Relaxed structures from a DFT study of these cases:
- a 2-atom Ag cluster on bare GaAs(110)
- a single Ag adatom on bare GaAs(110)
- a 3-atom Ag cluster on bare GaAs(110)
- a 4-atom Ag cluster on bare GaAs(110)
- a 5-atom Ag cluster on bare GaAs(110)
- a 6-atom Ag cluster on bare GaAs(110)

They can include metastable forms and reference structures, such as a clean host or a free molecule. Learned potentials proposed many of the starting structures, and made any amorphous part.

A slab (Ag4As30Ga30), relaxed in r2SCAN+rVV10 with the first 24 atoms held:
64
Lattice="11.9803 0 0 0 11.2952 0 0 0 27" pbc="T T F"
As 1.997 1.584 2
As 5.99 1.584 2
As 9.984 1.584 2
As 1.997 7.231 2
As 5.99 7.231 2
As 9.984 7.231 2
Ga 0 0.396 2.671
Ga 3.993 0.396 2.671
Ga 7.987 0.396 2.671
Ga 0 6.044 2.671
Ga 3.993 6.044 2.671
Ga 7.987 6.044 2.671
Ga 1.997 2.787 4.159
Ga 5.99 2.787 4.159
Ga 9.984 2.787 4.159
As 0 4.21 4.238
As 3.993 4.21 4.238
As 7.987 4.21 4.238
Ga 1.997 8.434 4.159
Ga 5.99 8.434 4.159
Ga 9.984 8.434 4.159
As 0 9.858 4.238
As 3.993 9.858 4.238
As 7.987 9.858 4.238
As 1.995 1.431 6.229
As 5.989 1.409 6.216
As 9.994 1.419 6.221
Ga 0.004 5.642 6.242
Ga 3.985 5.648 6.238
Ga 7.981 5.662 6.229
As 1.988 7.089 6.243
As 5.98 7.083 6.23
As 9.991 7.08 6.237
Ga 0.01 11.283 6.241
Ga 3.982 11.287 6.228
Ga 7.994 11.286 6.228
Ga 5.945 2.827 8.219
Ga 9.97 2.838 8.226
Ga 2.043 2.855 8.24
As 7.966 4.23 8.207
As 3.978 9.825 8.208
As 7.99 9.808 8.194
As 0.009 4.231 8.264
As 4.006 4.311 8.255
Ga 5.978 8.392 8.33
Ga 10 8.397 8.334
As 0.011 9.856 8.253
Ga 2.008 8.357 8.382
Ga 7.974 0.328 9.736
Ga 3.956 0.338 9.767
Ga 11.936 0.388 9.823
Ga 0.049 6.063 9.873
Ga 8.006 5.861 10.029
As 5.974 1.516 10.378
As 1.985 1.56 10.418
As 9.908 1.595 10.409
Ga 4.068 5.695 10.365
As 2.062 7.186 10.534
As 6 7.227 10.454
As 10.001 7.214 10.479
Ag 3.066 3.643 11.492
Ag 8.546 3.581 11.49
Ag 5.745 3.867 11.548
Ag 7.366 5.773 12.532

A slab (Ag4As30Ga30), relaxed in r2SCAN+rVV10 with the first 24 atoms held:
64
Lattice="11.9803 0 0 0 11.2952 0 0 0 27" pbc="T T F"
As 1.997 1.584 2
As 5.99 1.584 2
As 9.984 1.584 2
As 1.997 7.231 2
As 5.99 7.231 2
As 9.984 7.231 2
Ga 0 0.396 2.671
Ga 3.993 0.396 2.671
Ga 7.987 0.396 2.671
Ga 0 6.044 2.671
Ga 3.993 6.044 2.671
Ga 7.987 6.044 2.671
Ga 1.997 2.787 4.159
Ga 5.99 2.787 4.159
Ga 9.984 2.787 4.159
As 0 4.21 4.238
As 3.993 4.21 4.238
As 7.987 4.21 4.238
Ga 1.997 8.434 4.159
Ga 5.99 8.434 4.159
Ga 9.984 8.434 4.159
As 0 9.858 4.238
As 3.993 9.858 4.238
As 7.987 9.858 4.238
Ga 3.994 0.004 6.231
Ga 7.987 0.003 6.221
As 1.996 1.437 6.231
As 5.992 1.437 6.237
As 9.994 1.419 6.213
Ga 3.986 5.639 6.237
Ga 7.99 5.64 6.249
Ga 11.975 5.635 6.246
As 1.992 7.077 6.238
As 5.985 7.065 6.216
As 9.986 7.077 6.227
Ga 0.012 11.292 6.226
Ga 9.949 2.804 8.244
As 3.995 4.189 8.228
Ga 5.99 8.451 8.248
As 8 9.823 8.186
As 3.991 9.869 8.23
As 11.97 9.859 8.217
Ga 1.981 2.8 8.293
Ga 6.037 2.809 8.3
As 11.963 4.221 8.263
As 7.996 4.266 8.257
Ga 1.996 8.44 8.307
Ga 9.99 8.384 8.325
Ga 7.92 0.322 9.759
Ga 0.087 0.373 9.799
Ga 4.003 0.41 9.796
Ga 3.932 6.009 9.803
Ga 11.948 6.078 9.836
Ga 8.102 5.667 10.303
As 6.032 7.081 10.265
As 9.96 1.462 10.362
As 2.019 1.618 10.483
As 6.009 1.591 10.477
As 1.99 7.246 10.476
As 9.974 7.268 10.481
Ag 8.845 3.487 11.466
Ag 6.157 7.679 12.683
Ag 7.73 5.45 12.878
Ag 7.015 6.895 15.028

A slab (Ag4As30Ga30), relaxed in r2SCAN+rVV10 with the first 24 atoms held:
64
Lattice="11.9803 0 0 0 11.2952 0 0 0 27" pbc="T T F"
As 1.997 1.584 2
As 5.99 1.584 2
As 9.984 1.584 2
As 1.997 7.231 2
As 5.99 7.231 2
As 9.984 7.231 2
Ga 0 0.396 2.671
Ga 3.993 0.396 2.671
Ga 7.987 0.396 2.671
Ga 0 6.044 2.671
Ga 3.993 6.044 2.671
Ga 7.987 6.044 2.671
Ga 1.997 2.787 4.159
Ga 5.99 2.787 4.159
Ga 9.984 2.787 4.159
As 0 4.21 4.238
As 3.993 4.21 4.238
As 7.987 4.21 4.238
Ga 1.997 8.434 4.159
Ga 5.99 8.434 4.159
Ga 9.984 8.434 4.159
As 0 9.858 4.238
As 3.993 9.858 4.238
As 7.987 9.858 4.238
Ga 3.99 0.008 6.23
Ga 7.988 0.004 6.22
As 1.987 1.431 6.228
As 5.992 1.436 6.238
As 9.992 1.421 6.215
Ga 3.984 5.64 6.236
Ga 7.986 5.642 6.25
Ga 11.972 5.637 6.246
As 1.99 7.079 6.24
As 5.981 7.07 6.218
As 9.982 7.077 6.231
Ga 0.003 11.283 6.234
Ga 9.941 2.817 8.242
As 3.995 4.181 8.219
Ga 5.98 8.475 8.239
As 8.003 9.826 8.188
As 11.963 9.847 8.229
As 3.981 9.884 8.234
Ga 1.98 2.797 8.286
Ga 6.046 2.816 8.296
As 11.964 4.222 8.263
As 7.993 4.287 8.268
Ga 1.996 8.438 8.312
Ga 9.98 8.366 8.343
Ga 7.925 0.327 9.762
Ga 0.101 0.368 9.802
Ga 4.009 0.424 9.801
Ga 3.964 6.006 9.785
Ga 11.962 6.072 9.844
Ga 8.094 5.661 10.346
As 6.045 7.111 10.266
As 9.973 1.462 10.353
As 2.022 1.629 10.484
As 6.017 1.603 10.477
As 2.014 7.232 10.474
As 9.982 7.251 10.504
Ag 8.851 3.466 11.463
Ag 5.496 7.228 12.704
Ag 7.221 5.114 12.753
Ag 5.805 5.861 14.911

A slab (Ag4As30Ga30), relaxed in PBEsol with the first 24 atoms held:
64
Lattice="11.9803 0 0 0 11.2952 0 0 0 27" pbc="T T F"
As 1.997 1.584 2
As 5.99 1.584 2
As 9.984 1.584 2
As 1.997 7.231 2
As 5.99 7.231 2
As 9.984 7.231 2
Ga 0 0.396 2.671
Ga 3.993 0.396 2.671
Ga 7.987 0.396 2.671
Ga 0 6.044 2.671
Ga 3.993 6.044 2.671
Ga 7.987 6.044 2.671
Ga 1.997 2.787 4.159
Ga 5.99 2.787 4.159
Ga 9.984 2.787 4.159
As 0 4.21 4.238
As 3.993 4.21 4.238
As 7.987 4.21 4.238
Ga 1.997 8.434 4.159
Ga 5.99 8.434 4.159
Ga 9.984 8.434 4.159
As 0 9.858 4.238
As 3.993 9.858 4.238
As 7.987 9.858 4.238
As 1.996 1.435 6.234
As 5.989 1.41 6.218
As 9.997 1.419 6.223
Ga 0.005 5.646 6.244
Ga 3.983 5.655 6.236
Ga 7.982 5.67 6.228
As 5.979 7.091 6.237
As 9.993 7.088 6.244
Ga 0.013 11.284 6.245
Ga 3.982 11.288 6.232
Ga 7.996 11.288 6.232
As 1.986 7.1 6.251
Ga 5.94 2.822 8.228
Ga 9.974 2.834 8.23
As 7.965 4.223 8.2
As 3.977 9.827 8.219
As 7.992 9.809 8.203
Ga 2.045 2.852 8.252
As 0.011 4.232 8.263
As 4.006 4.317 8.258
Ga 5.979 8.391 8.348
As 0.012 9.861 8.268
Ga 2.007 8.354 8.404
Ga 10.003 8.393 8.353
Ga 7.969 0.351 9.729
Ga 3.953 0.362 9.764
Ga 11.928 0.416 9.829
Ga 0.053 6.064 9.871
Ga 8.014 5.864 10.006
As 5.972 1.544 10.402
As 1.983 1.582 10.443
As 9.893 1.625 10.428
Ga 4.069 5.697 10.358
As 6.006 7.222 10.485
As 10.003 7.213 10.506
As 2.067 7.185 10.564
Ag 3.09 3.632 11.456
Ag 8.521 3.573 11.454
Ag 5.753 3.887 11.512
Ag 7.369 5.776 12.499

A slab (Ag4As30Ga30), relaxed in rev-vdW-DF2 with the first 24 atoms held:
64
Lattice="11.9803 0 0 0 11.2952 0 0 0 27" pbc="T T F"
As 1.997 1.584 2
As 5.99 1.584 2
As 9.984 1.584 2
As 1.997 7.231 2
As 5.99 7.231 2
As 9.984 7.231 2
Ga 0 0.396 2.671
Ga 3.993 0.396 2.671
Ga 7.987 0.396 2.671
Ga 0 6.044 2.671
Ga 3.993 6.044 2.671
Ga 7.987 6.044 2.671
Ga 1.997 2.787 4.159
Ga 5.99 2.787 4.159
Ga 9.984 2.787 4.159
As 0 4.21 4.238
As 3.993 4.21 4.238
As 7.987 4.21 4.238
Ga 1.997 8.434 4.159
Ga 5.99 8.434 4.159
Ga 9.984 8.434 4.159
As 0 9.858 4.238
As 3.993 9.858 4.238
As 7.987 9.858 4.238
As 1.995 1.449 6.275
As 5.989 1.426 6.263
As 9.993 1.434 6.266
Ga 0.005 5.629 6.284
Ga 3.985 5.63 6.286
Ga 7.98 5.647 6.277
As 1.989 7.097 6.287
As 5.978 7.09 6.272
As 9.991 7.086 6.279
Ga 0.011 11.28 6.279
Ga 3.982 11.284 6.266
Ga 7.994 11.282 6.267
Ga 2.044 2.837 8.347
Ga 5.942 2.804 8.329
Ga 9.97 2.82 8.327
As 0.009 4.24 8.347
As 7.963 4.237 8.306
As 3.976 9.829 8.275
As 7.99 9.808 8.259
As 0.013 9.854 8.319
As 4.007 4.321 8.357
Ga 5.975 8.372 8.421
Ga 10.002 8.376 8.422
Ga 2.009 8.337 8.473
Ga 3.952 0.322 9.902
Ga 7.974 0.309 9.864
Ga 11.939 0.363 9.958
Ga 0.049 6.058 10.014
Ga 8.003 5.877 10.155
As 5.975 1.526 10.535
Ga 4.064 5.707 10.493
As 1.982 1.575 10.578
As 9.908 1.607 10.556
As 5.999 7.263 10.613
As 10 7.251 10.635
As 2.064 7.226 10.689
Ag 8.58 3.582 11.682
Ag 3.07 3.656 11.691
Ag 5.77 3.89 11.731
Ag 7.412 5.801 12.729

A slab (Ag4As30Ga30), relaxed in PBEsol with the first 24 atoms held:
64
Lattice="11.9803 0 0 0 11.2952 0 0 0 27" pbc="T T F"
As 1.997 1.584 2
As 5.99 1.584 2
As 9.984 1.584 2
As 1.997 7.231 2
As 5.99 7.231 2
As 9.984 7.231 2
Ga 0 0.396 2.671
Ga 3.993 0.396 2.671
Ga 7.987 0.396 2.671
Ga 0 6.044 2.671
Ga 3.993 6.044 2.671
Ga 7.987 6.044 2.671
Ga 1.997 2.787 4.159
Ga 5.99 2.787 4.159
Ga 9.984 2.787 4.159
As 0 4.21 4.238
As 3.993 4.21 4.238
As 7.987 4.21 4.238
Ga 1.997 8.434 4.159
Ga 5.99 8.434 4.159
Ga 9.984 8.434 4.159
As 0 9.858 4.238
As 3.993 9.858 4.238
As 7.987 9.858 4.238
Ga 3.993 0.011 6.231
Ga 7.993 0.007 6.222
As 1.992 1.438 6.233
As 5.996 1.438 6.24
As 9.996 1.426 6.218
Ga 3.984 5.642 6.24
Ga 11.978 5.639 6.249
As 1.993 7.087 6.246
As 5.984 7.071 6.223
As 9.988 7.083 6.235
Ga 0.009 11.289 6.233
Ga 7.992 5.646 6.251
As 3.998 4.177 8.222
Ga 5.975 8.481 8.244
As 8.008 9.822 8.19
As 3.978 9.89 8.242
As 11.961 9.854 8.234
Ga 1.98 2.794 8.297
Ga 6.047 2.808 8.304
Ga 9.944 2.804 8.258
As 11.964 4.219 8.264
As 7.996 4.282 8.269
Ga 1.993 8.438 8.327
Ga 9.986 8.359 8.356
Ga 7.922 0.341 9.75
Ga 0.11 0.391 9.797
Ga 4.017 0.448 9.797
Ga 3.959 6.015 9.78
Ga 11.964 6.075 9.838
Ga 8.098 5.667 10.334
As 6.049 7.111 10.277
As 9.969 1.465 10.378
As 2.028 1.648 10.506
As 6.029 1.627 10.5
As 2.012 7.242 10.493
As 9.984 7.251 10.527
Ag 8.808 3.448 11.416
Ag 7.233 5.112 12.729
Ag 5.495 7.194 12.685
Ag 5.841 5.854 14.89

A slab (Ag4As30Ga30), relaxed in rev-vdW-DF2 with the first 24 atoms held:
64
Lattice="11.9803 0 0 0 11.2952 0 0 0 27" pbc="T T F"
As 1.997 1.584 2
As 5.99 1.584 2
As 9.984 1.584 2
As 1.997 7.231 2
As 5.99 7.231 2
As 9.984 7.231 2
Ga 0 0.396 2.671
Ga 3.993 0.396 2.671
Ga 7.987 0.396 2.671
Ga 0 6.044 2.671
Ga 3.993 6.044 2.671
Ga 7.987 6.044 2.671
Ga 1.997 2.787 4.159
Ga 5.99 2.787 4.159
Ga 9.984 2.787 4.159
As 0 4.21 4.238
As 3.993 4.21 4.238
As 7.987 4.21 4.238
Ga 1.997 8.434 4.159
Ga 5.99 8.434 4.159
Ga 9.984 8.434 4.159
As 0 9.858 4.238
As 3.993 9.858 4.238
As 7.987 9.858 4.238
Ga 3.992 0.005 6.268
Ga 7.993 0.002 6.256
As 9.996 1.438 6.26
As 1.991 1.45 6.276
As 5.996 1.451 6.284
Ga 3.984 5.625 6.279
Ga 7.993 5.623 6.301
Ga 11.976 5.624 6.29
As 1.993 7.086 6.283
As 5.985 7.07 6.256
As 9.986 7.086 6.275
Ga 0.01 11.281 6.269
Ga 9.942 2.789 8.349
As 3.999 4.185 8.302
As 11.961 4.229 8.347
Ga 5.979 8.468 8.309
As 8.008 9.833 8.255
As 3.976 9.892 8.305
As 11.964 9.853 8.296
Ga 1.978 2.781 8.389
Ga 6.048 2.792 8.4
As 7.996 4.292 8.371
Ga 9.983 8.347 8.434
Ga 1.995 8.415 8.406
Ga 7.917 0.31 9.897
Ga 0.117 0.353 9.934
Ga 4.011 0.415 9.938
Ga 3.962 6.001 9.925
Ga 11.961 6.067 9.988
As 6.051 7.145 10.402
As 9.974 1.459 10.51
Ga 8.098 5.676 10.476
As 6.019 1.623 10.642
As 2.025 1.655 10.645
As 2.015 7.264 10.635
As 9.979 7.292 10.658
Ag 8.864 3.477 11.628
Ag 7.212 5.136 12.919
Ag 5.523 7.329 12.853
Ag 5.784 5.942 15.087

A slab (Ag5As30Ga30, net moment 1 μB), relaxed in r2SCAN+rVV10 with the first 24 atoms held:
65
Lattice="11.9803 0 0 0 11.2952 0 0 0 27" pbc="T T F"
As 1.997 1.584 2
As 5.99 1.584 2
As 9.984 1.584 2
As 1.997 7.231 2
As 5.99 7.231 2
As 9.984 7.231 2
Ga 0 0.396 2.671
Ga 3.993 0.396 2.671
Ga 7.987 0.396 2.671
Ga 0 6.044 2.671
Ga 3.993 6.044 2.671
Ga 7.987 6.044 2.671
Ga 1.997 2.787 4.159
Ga 5.99 2.787 4.159
Ga 9.984 2.787 4.159
As 0 4.21 4.238
As 3.993 4.21 4.238
As 7.987 4.21 4.238
Ga 1.997 8.434 4.159
Ga 5.99 8.434 4.159
Ga 9.984 8.434 4.159
As 0 9.858 4.238
As 3.993 9.858 4.238
As 7.987 9.858 4.238
Ga 3.996 0.006 6.226
As 1.985 1.421 6.226
As 6.006 1.414 6.204
Ga 8.005 5.641 6.231
Ga 11.963 5.631 6.249
Ga 3.985 5.667 6.216
As 1.972 7.065 6.217
As 6.002 7.057 6.212
As 9.987 7.093 6.242
Ga 8.005 11.284 6.249
As 9.994 1.442 6.251
Ga 11.974 11.28 6.253
Ga 5.97 2.787 8.236
As 3.992 4.227 8.174
As 7.994 4.191 8.222
Ga 6.041 8.42 8.25
As 4.013 9.808 8.162
Ga 2.018 2.786 8.276
As 11.977 4.22 8.277
Ga 2.011 8.416 8.261
Ga 9.936 8.523 8.262
As 0.015 9.882 8.291
As 7.954 9.966 8.283
Ga 9.972 2.732 8.377
Ga 7.993 5.994 9.803
Ga 11.906 0.433 9.896
Ga 0.059 6.043 9.873
Ga 3.967 0.1 9.979
Ga 4.01 5.639 10.183
As 5.952 1.526 10.324
Ga 7.973 0.018 10.442
As 2.038 1.55 10.412
As 5.967 7.136 10.397
As 2.11 7.184 10.422
As 9.987 7.198 10.415
As 9.916 1.588 10.556
Ag 4.162 3.239 11.251
Ag 3.38 9.187 11.517
Ag 6.186 9.507 11.534
Ag 8.867 9.211 11.553
Ag 4.536 0.141 12.501

A slab (Ag5As30Ga30, net moment 1 μB), relaxed in r2SCAN+rVV10 with the first 24 atoms held:
65
Lattice="11.9803 0 0 0 11.2952 0 0 0 27" pbc="T T F"
As 1.997 1.584 2
As 5.99 1.584 2
As 9.984 1.584 2
As 1.997 7.231 2
As 5.99 7.231 2
As 9.984 7.231 2
Ga 0 0.396 2.671
Ga 3.993 0.396 2.671
Ga 7.987 0.396 2.671
Ga 0 6.044 2.671
Ga 3.993 6.044 2.671
Ga 7.987 6.044 2.671
Ga 1.997 2.787 4.159
Ga 5.99 2.787 4.159
Ga 9.984 2.787 4.159
As 0 4.21 4.238
As 3.993 4.21 4.238
As 7.987 4.21 4.238
Ga 1.997 8.434 4.159
Ga 5.99 8.434 4.159
Ga 9.984 8.434 4.159
As 0 9.858 4.238
As 3.993 9.858 4.238
As 7.987 9.858 4.238
Ga 0 0.014 6.234
Ga 3.996 0.014 6.233
As 1.998 1.443 6.232
As 6 1.435 6.239
As 9.976 1.436 6.24
Ga 4.009 5.638 6.23
Ga 11.968 5.639 6.229
As 1.999 7.052 6.21
As 6.004 7.063 6.217
As 9.974 7.063 6.215
Ga 7.988 11.287 6.239
Ga 7.989 5.619 6.261
As 4.024 4.183 8.215
As 11.95 4.182 8.213
Ga 9.985 8.435 8.247
Ga 1.998 8.465 8.213
As 3.998 9.876 8.213
As 7.988 9.86 8.248
As 11.977 9.876 8.213
Ga 1.998 2.794 8.301
Ga 6.047 2.766 8.328
Ga 9.928 2.769 8.328
As 7.988 4.275 8.302
Ga 5.99 8.434 8.25
Ga 7.988 0.389 9.849
Ga 4.067 5.994 9.775
Ga 11.906 5.992 9.773
Ga 4.004 0.204 10.041
Ga 11.97 0.201 10.046
As 1.996 7.1 10.312
As 1.997 1.573 10.411
Ga 7.986 5.673 10.377
As 5.997 7.231 10.417
As 9.974 7.228 10.41
As 5.99 1.567 10.489
As 9.985 1.569 10.488
Ag 4.756 9.229 11.451
Ag 11.211 9.221 11.455
Ag 1.993 9.182 11.736
Ag 0.554 11.281 12.608
Ag 3.427 11.288 12.599

A slab (Ag5As30Ga30, net moment 1 μB), relaxed in r2SCAN+rVV10 with the first 24 atoms held:
65
Lattice="11.9803 0 0 0 11.2952 0 0 0 27" pbc="T T F"
As 1.997 1.584 2
As 5.99 1.584 2
As 9.984 1.584 2
As 1.997 7.231 2
As 5.99 7.231 2
As 9.984 7.231 2
Ga 0 0.396 2.671
Ga 3.993 0.396 2.671
Ga 7.987 0.396 2.671
Ga 0 6.044 2.671
Ga 3.993 6.044 2.671
Ga 7.987 6.044 2.671
Ga 1.997 2.787 4.159
Ga 5.99 2.787 4.159
Ga 9.984 2.787 4.159
As 0 4.21 4.238
As 3.993 4.21 4.238
As 7.987 4.21 4.238
Ga 1.997 8.434 4.159
Ga 5.99 8.434 4.159
Ga 9.984 8.434 4.159
As 0 9.858 4.238
As 3.993 9.858 4.238
As 7.987 9.858 4.238
Ga 3.98 0 6.234
As 1.978 1.429 6.236
As 5.993 1.405 6.202
As 10.005 1.425 6.235
Ga 0.007 5.646 6.244
Ga 3.993 5.647 6.226
Ga 8.002 5.648 6.225
As 2.001 7.086 6.238
As 5.997 7.076 6.235
As 9.993 7.087 6.236
Ga 0.002 11.272 6.247
Ga 8 11.293 6.234
As 3.975 4.109 8.155
As 8.01 4.121 8.157
Ga 5.983 8.534 8.23
Ga 1.967 2.726 8.348
Ga 5.998 2.692 8.282
Ga 10.018 2.727 8.342
As 0.001 4.246 8.269
Ga 2.044 8.506 8.26
Ga 9.939 8.506 8.254
As 0.003 9.877 8.285
As 4.005 9.968 8.262
As 7.974 9.96 8.273
Ga 3.902 5.888 9.717
Ga 8.047 5.898 9.724
Ga 0.009 0.427 9.882
Ga 11.963 6.09 9.858
Ga 3.992 0.195 10.243
Ga 7.999 0.231 10.212
As 5.972 7 10.223
As 9.892 7.262 10.447
As 2.004 1.603 10.523
As 9.997 1.606 10.521
As 5.998 1.709 10.497
As 2.057 7.247 10.451
Ag 3.542 9.252 11.523
Ag 8.447 9.284 11.549
Ag 5.941 10.653 11.794
Ag 5.977 8.083 12.477
Ag 7.314 9.79 14.01

A slab (Ag5As30Ga30, net moment 1 μB), relaxed in PBEsol with the first 24 atoms held:
65
Lattice="11.9803 0 0 0 11.2952 0 0 0 27" pbc="T T F"
As 1.997 1.584 2
As 5.99 1.584 2
As 9.984 1.584 2
As 1.997 7.231 2
As 5.99 7.231 2
As 9.984 7.231 2
Ga 0 0.396 2.671
Ga 3.993 0.396 2.671
Ga 7.987 0.396 2.671
Ga 0 6.044 2.671
Ga 3.993 6.044 2.671
Ga 7.987 6.044 2.671
Ga 1.997 2.787 4.159
Ga 5.99 2.787 4.159
Ga 9.984 2.787 4.159
As 0 4.21 4.238
As 3.993 4.21 4.238
As 7.987 4.21 4.238
Ga 1.997 8.434 4.159
Ga 5.99 8.434 4.159
Ga 9.984 8.434 4.159
As 0 9.858 4.238
As 3.993 9.858 4.238
As 7.987 9.858 4.238
Ga 3.996 0.013 6.224
As 1.982 1.426 6.229
As 6.01 1.418 6.209
Ga 8.007 5.645 6.235
Ga 3.981 5.675 6.215
As 1.964 7.067 6.219
As 6.003 7.061 6.217
As 9.986 7.103 6.249
As 9.996 1.453 6.262
Ga 11.955 5.631 6.255
Ga 8.009 11.286 6.251
Ga 11.973 11.281 6.257
As 4.014 9.791 8.149
Ga 5.966 2.793 8.245
As 3.991 4.235 8.181
As 7.994 4.197 8.232
Ga 2.018 2.786 8.287
As 11.978 4.229 8.297
Ga 2.007 8.404 8.275
Ga 6.046 8.408 8.27
Ga 9.935 8.525 8.281
As 0.018 9.886 8.3
As 7.949 9.973 8.296
Ga 9.973 2.732 8.4
Ga 7.99 6.019 9.807
Ga 3.962 0.1 9.949
Ga 11.895 0.444 9.903
Ga 0.078 6.073 9.889
Ga 4.019 5.609 10.222
As 5.943 1.531 10.345
As 2.046 1.555 10.434
As 5.957 7.157 10.439
As 9.989 7.215 10.439
Ga 7.972 0.016 10.453
As 2.147 7.199 10.454
As 9.903 1.598 10.589
Ag 4.115 3.195 11.21
Ag 3.424 9.187 11.475
Ag 8.83 9.184 11.516
Ag 6.177 9.53 11.511
Ag 4.543 0.167 12.446

A slab (Ag5As30Ga30, net moment 1 μB), relaxed in rev-vdW-DF2 with the first 24 atoms held:
65
Lattice="11.9803 0 0 0 11.2952 0 0 0 27" pbc="T T F"
As 1.997 1.584 2
As 5.99 1.584 2
As 9.984 1.584 2
As 1.997 7.231 2
As 5.99 7.231 2
As 9.984 7.231 2
Ga 0 0.396 2.671
Ga 3.993 0.396 2.671
Ga 7.987 0.396 2.671
Ga 0 6.044 2.671
Ga 3.993 6.044 2.671
Ga 7.987 6.044 2.671
Ga 1.997 2.787 4.159
Ga 5.99 2.787 4.159
Ga 9.984 2.787 4.159
As 0 4.21 4.238
As 3.993 4.21 4.238
As 7.987 4.21 4.238
Ga 1.997 8.434 4.159
Ga 5.99 8.434 4.159
Ga 9.984 8.434 4.159
As 0 9.858 4.238
As 3.993 9.858 4.238
As 7.987 9.858 4.238
As 6.008 1.419 6.245
As 1.985 1.428 6.268
As 9.992 1.45 6.296
Ga 8.005 5.638 6.27
Ga 11.959 5.626 6.29
Ga 3.982 5.658 6.258
As 1.97 7.079 6.26
As 6 7.073 6.257
As 9.986 7.111 6.288
Ga 3.996 11.288 6.272
Ga 8.006 11.262 6.302
Ga 11.973 11.268 6.296
Ga 5.961 2.776 8.319
As 3.991 4.245 8.262
As 7.992 4.196 8.292
As 11.978 4.217 8.347
As 4.016 9.811 8.257
Ga 2.026 2.768 8.366
Ga 2.01 8.397 8.358
Ga 6.046 8.399 8.353
Ga 9.932 8.508 8.366
As 0.014 9.89 8.375
As 7.949 9.981 8.396
Ga 9.969 2.714 8.469
Ga 7.994 5.979 9.941
Ga 11.892 0.426 10.042
Ga 0.067 6.016 10.014
Ga 3.967 0.104 10.113
Ga 4.006 5.605 10.339
As 5.957 1.553 10.467
As 5.957 7.147 10.549
Ga 7.988 0.022 10.597
As 2.038 1.578 10.563
As 2.123 7.2 10.568
As 9.993 7.205 10.567
As 9.908 1.639 10.714
Ag 4.147 3.234 11.457
Ag 3.364 9.202 11.7
Ag 8.881 9.21 11.741
Ag 6.182 9.519 11.713
Ag 4.532 0.179 12.679

A slab (Ag5As30Ga30, net moment 1 μB), relaxed in PBEsol with the first 24 atoms held:
65
Lattice="11.9803 0 0 0 11.2952 0 0 0 27" pbc="T T F"
As 1.997 1.584 2
As 5.99 1.584 2
As 9.984 1.584 2
As 1.997 7.231 2
As 5.99 7.231 2
As 9.984 7.231 2
Ga 0 0.396 2.671
Ga 3.993 0.396 2.671
Ga 7.987 0.396 2.671
Ga 0 6.044 2.671
Ga 3.993 6.044 2.671
Ga 7.987 6.044 2.671
Ga 1.997 2.787 4.159
Ga 5.99 2.787 4.159
Ga 9.984 2.787 4.159
As 0 4.21 4.238
As 3.993 4.21 4.238
As 7.987 4.21 4.238
Ga 1.997 8.434 4.159
Ga 5.99 8.434 4.159
Ga 9.984 8.434 4.159
As 0 9.858 4.238
As 3.993 9.858 4.238
As 7.987 9.858 4.238
Ga 3.974 0.007 6.231
Ga 8.001 0.002 6.235
As 1.971 1.437 6.242
As 5.989 1.407 6.204
As 10.005 1.433 6.242
Ga 0.004 5.648 6.249
Ga 3.989 5.649 6.23
Ga 7.997 5.651 6.228
As 1.998 7.091 6.243
As 5.993 7.081 6.241
As 9.99 7.09 6.239
Ga -0.001 11.274 6.247
As 3.972 4.104 8.161
As 8.011 4.111 8.161
Ga 5.981 8.535 8.241
Ga 5.995 2.68 8.294
As -0.001 4.259 8.288
Ga 2.045 8.505 8.268
Ga 9.938 8.505 8.259
As 0.001 9.878 8.285
As 4.003 9.977 8.27
As 7.973 9.965 8.281
Ga 1.959 2.721 8.366
Ga 10.023 2.725 8.358
Ga 3.893 5.898 9.713
Ga 8.054 5.908 9.713
Ga 0.011 0.432 9.877
Ga 11.964 6.126 9.869
Ga 3.991 0.214 10.235
Ga 8.012 0.24 10.211
As 5.971 7.005 10.232
As 10.004 1.618 10.546
As 6.007 1.724 10.53
As 2.071 7.278 10.475
As 9.88 7.292 10.466
As 2.002 1.607 10.553
Ag 3.577 9.236 11.459
Ag 8.424 9.264 11.502
Ag 5.949 10.666 11.745
Ag 5.979 8.11 12.445
Ag 7.315 9.817 13.954

A slab (Ag5As30Ga30, net moment 1 μB), relaxed in rev-vdW-DF2 with the first 24 atoms held:
65
Lattice="11.9803 0 0 0 11.2952 0 0 0 27" pbc="T T F"
As 1.997 1.584 2
As 5.99 1.584 2
As 9.984 1.584 2
As 1.997 7.231 2
As 5.99 7.231 2
As 9.984 7.231 2
Ga 0 0.396 2.671
Ga 3.993 0.396 2.671
Ga 7.987 0.396 2.671
Ga 0 6.044 2.671
Ga 3.993 6.044 2.671
Ga 7.987 6.044 2.671
Ga 1.997 2.787 4.159
Ga 5.99 2.787 4.159
Ga 9.984 2.787 4.159
As 0 4.21 4.238
As 3.993 4.21 4.238
As 7.987 4.21 4.238
Ga 1.997 8.434 4.159
Ga 5.99 8.434 4.159
Ga 9.984 8.434 4.159
As 0 9.858 4.238
As 3.993 9.858 4.238
As 7.987 9.858 4.238
As 5.988 1.407 6.24
As 1.973 1.436 6.279
As 10.002 1.432 6.278
Ga 0.003 5.642 6.284
Ga 3.988 5.642 6.266
Ga 7.996 5.643 6.264
As 1.997 7.103 6.285
As 5.992 7.093 6.284
As 9.987 7.102 6.28
Ga -0.001 11.257 6.29
Ga 3.974 11.277 6.281
Ga 7.999 11.275 6.28
As 3.973 4.109 8.224
As 8.009 4.114 8.224
As 11.978 4.252 8.341
Ga 5.981 8.521 8.335
Ga 1.96 2.704 8.439
Ga 5.995 2.663 8.37
Ga 10.02 2.707 8.431
Ga 2.045 8.487 8.366
Ga 9.934 8.488 8.355
As -0.001 9.883 8.368
As 4.002 9.983 8.367
As 7.971 9.974 8.368
Ga 3.892 5.864 9.858
Ga 8.057 5.871 9.858
Ga 0.01 0.422 10.022
Ga 11.964 6.075 10.004
Ga 8.01 0.234 10.347
Ga 3.99 0.211 10.377
As 5.973 6.996 10.375
As 2.062 7.266 10.612
As 9.888 7.282 10.6
As 2.004 1.64 10.679
As 9.999 1.649 10.674
As 6.007 1.751 10.654
Ag 3.526 9.271 11.701
Ag 8.466 9.293 11.724
Ag 5.945 10.67 11.951
Ag 5.984 8.079 12.645
Ag 7.306 9.814 14.211
